Relaxed structures: Ba0.5Ca0.5Zr0.5Hf0.5O3/BaSnO3 on BaSnO3(001)

Each layer is strained to the substrate's lattice, and an alloy is one ordered cell. In a superlattice, the layers' middles were held while the interfaces relaxed.

Bulk Ba0.5Ca0.5Zr0.5Hf0.5O3, strained in its (001) plane, started from a⁻a⁻c⁺ tilts (Ba0.5Ca0.5Zr0.5Hf0.5O3), relaxed in r2SCAN:
{"group": "P-1", "cell": {"a": 5.842, "b": 5.842, "c": 8.206, "alpha": 90.01, "beta": 90.01, "gamma": 90.0}, "sites": [["Ba", "2i", 0.4907, 0.0096, 0.25], ["Ca", "2i", 0.0151, 0.4845, 0.75], ["Hf", "1b", 0, 0, 0.5], ["Hf", "1e", 0.5, 0.5, 0], ["O", "2i", 0.0348, 0.0674, 0.749], ["O", "2i", 0.2087, 0.2889, 0.4511], ["O", "2i", 0.2111, 0.2912, 0.0489], ["O", "2i", 0.281, 0.7826, 0.4997], ["O", "2i", 0.2826, 0.781, 0.0005], ["O", "2i", 0.432, 0.466, 0.751], ["Zr", "1a", 0, 0, 0], ["Zr", "1h", 0.5, 0.5, 0.5]]}

Bulk Ba0.5Ca0.5Zr0.5Hf0.5O3, strained in its (001) plane, started from a⁻a⁻c⁻ tilts (Ba0.5Ca0.5Zr0.5Hf0.5O3), relaxed in r2SCAN:
{"group": "C2/c", "cell": {"a": 8.262, "b": 8.262, "c": 8.207, "beta": 90.02}, "sites": [["Ba", "4e", 0, 0.0094, 0.25], ["Ca", "4e", 0, 0.4846, 0.75], ["Hf", "4c", 0.25, 0.25, 0], ["O", "8f", 0.0012, 0.2901, 0.0489], ["O", "8f", 0.199, 0.2667, 0.751], ["O", "8f", 0.2182, 0.0008, 0.9999], ["Zr", "4d", 0.25, 0.25, 0.5]]}

A superlattice of the two layers (18 Ba, 6 Ca, 5 Hf, 72 O, 13 Sn and 6 Zr atoms), relaxed in r2SCAN:
120
Lattice="5.842 0 0 0 5.842 0 0.0058 0.005 49.4215" pbc="T T T"
Zr 0.008 0.005 0.022
Sn 2.906 2.911 0.022
O 4.473 1.592 0.097
O 1.351 4.27 0.058
O 4.297 4.438 0.153
Ba 2.934 5.821 2.017
O 0.174 0.327 2.078
Ca 0.124 2.763 2.072
O 2.575 2.764 2.06
O 4.666 4.109 3.707
O 4.185 1.238 4.096
Zr 2.94 2.927 4.104
O 1.675 4.592 4.118
Hf 5.837 5.818 4.11
O 1.205 1.702 4.456
Ba 2.865 0.063 6.156
Ca 5.758 3.009 6.15
O 3.326 3.115 6.162
O 5.64 5.443 6.151
O 1.235 1.703 7.805
Zr 0.002 0.002 8.206
O 4.193 1.281 8.211
Hf 2.923 2.923 8.206
O 1.653 4.564 8.202
O 4.611 4.142 8.607
O 0.206 0.396 10.266
O 2.527 2.725 10.25
Ca 0.091 2.833 10.258
Ba 2.978 5.788 10.258
O 4.626 4.157 11.908
Hf 0.003 0.003 12.31
O 4.204 1.273 12.307
Zr 2.924 2.924 12.31
O 1.645 4.575 12.312
O 1.223 1.691 12.711
Ba 2.87 0.059 14.361
Ca 5.758 3.015 14.361
O 3.322 3.123 14.369
O 5.643 5.451 14.353
O 1.243 1.7 16.013
Zr 0.004 0.005 16.418
O 4.196 1.285 16.417
Hf 2.923 2.925 16.417
O 1.655 4.567 16.408
O 4.611 4.146 16.83
O 0.199 0.403 18.486
O 2.523 2.735 18.468
Ca 0.08 2.839 18.514
Ba 2.984 5.786 18.472
O 4.63 4.162 20.19
Hf 0.009 0.025 20.531
O 4.173 1.266 20.52
Zr 2.897 2.919 20.529
O 1.664 4.618 20.522
O 1.175 1.746 20.919
Ba 2.912 0.018 22.616
Ca 5.727 3.039 22.643
O 3.238 3.083 22.586
O 5.692 5.535 22.579
O 1.555 1.378 24.477
O 4.553 1.611 24.524
O 1.322 4.224 24.527
Sn 2.938 2.934 24.606
Sn 5.839 5.835 24.602
O 4.274 4.501 24.812
Ba 2.92 0.01 26.716
O 0.086 0.066 26.677
O 2.868 2.846 26.678
Ba 0.005 2.926 26.668
O 4.365 1.44 28.749
O 1.492 4.408 28.748
O 4.407 4.367 28.702
Sn 0.011 0.008 28.751
O 1.445 1.487 28.816
Sn 2.924 2.92 28.752
Ba 2.928 0.004 30.83
Ba 0.005 2.927 30.825
O 2.946 2.943 30.824
O 5.831 5.827 30.823
Sn 0.006 0.005 32.896
O 1.466 1.466 32.896
O 4.387 1.465 32.896
Sn 2.927 2.926 32.896
O 1.466 4.387 32.896
O 4.387 4.386 32.896
O 0.006 0.005 34.962
Ba 2.927 0.005 34.962
Ba 0.006 2.926 34.962
O 2.927 2.926 34.962
Sn 0.006 0.005 37.027
O 1.466 1.466 37.028
O 4.387 1.465 37.027
Sn 2.927 2.926 37.027
O 1.466 4.387 37.028
O 4.387 4.386 37.027
O 0.006 0.005 39.093
Ba 2.927 0.005 39.093
Ba 0.006 2.926 39.093
O 2.927 2.926 39.093
O 1.468 1.463 41.136
Sn 0.007 0.008 41.156
O 4.389 1.47 41.158
Sn 2.923 2.925 41.158
O 1.461 4.385 41.154
O 4.383 4.391 41.173
O 0.033 0.032 43.219
Ba 2.925 0.007 43.216
O 2.893 2.905 43.22
Ba 5.846 2.928 43.221
O 4.398 4.373 45.217
Sn 5.84 0.005 45.281
O 1.45 1.484 45.343
O 4.365 1.454 45.281
Sn 2.927 2.933 45.288
O 1.48 4.407 45.296
Ba 2.926 5.844 47.312
O 5.767 5.805 47.336
Ba 5.846 2.923 47.354
O 2.996 3.002 47.354
O 1.561 1.381 49.239
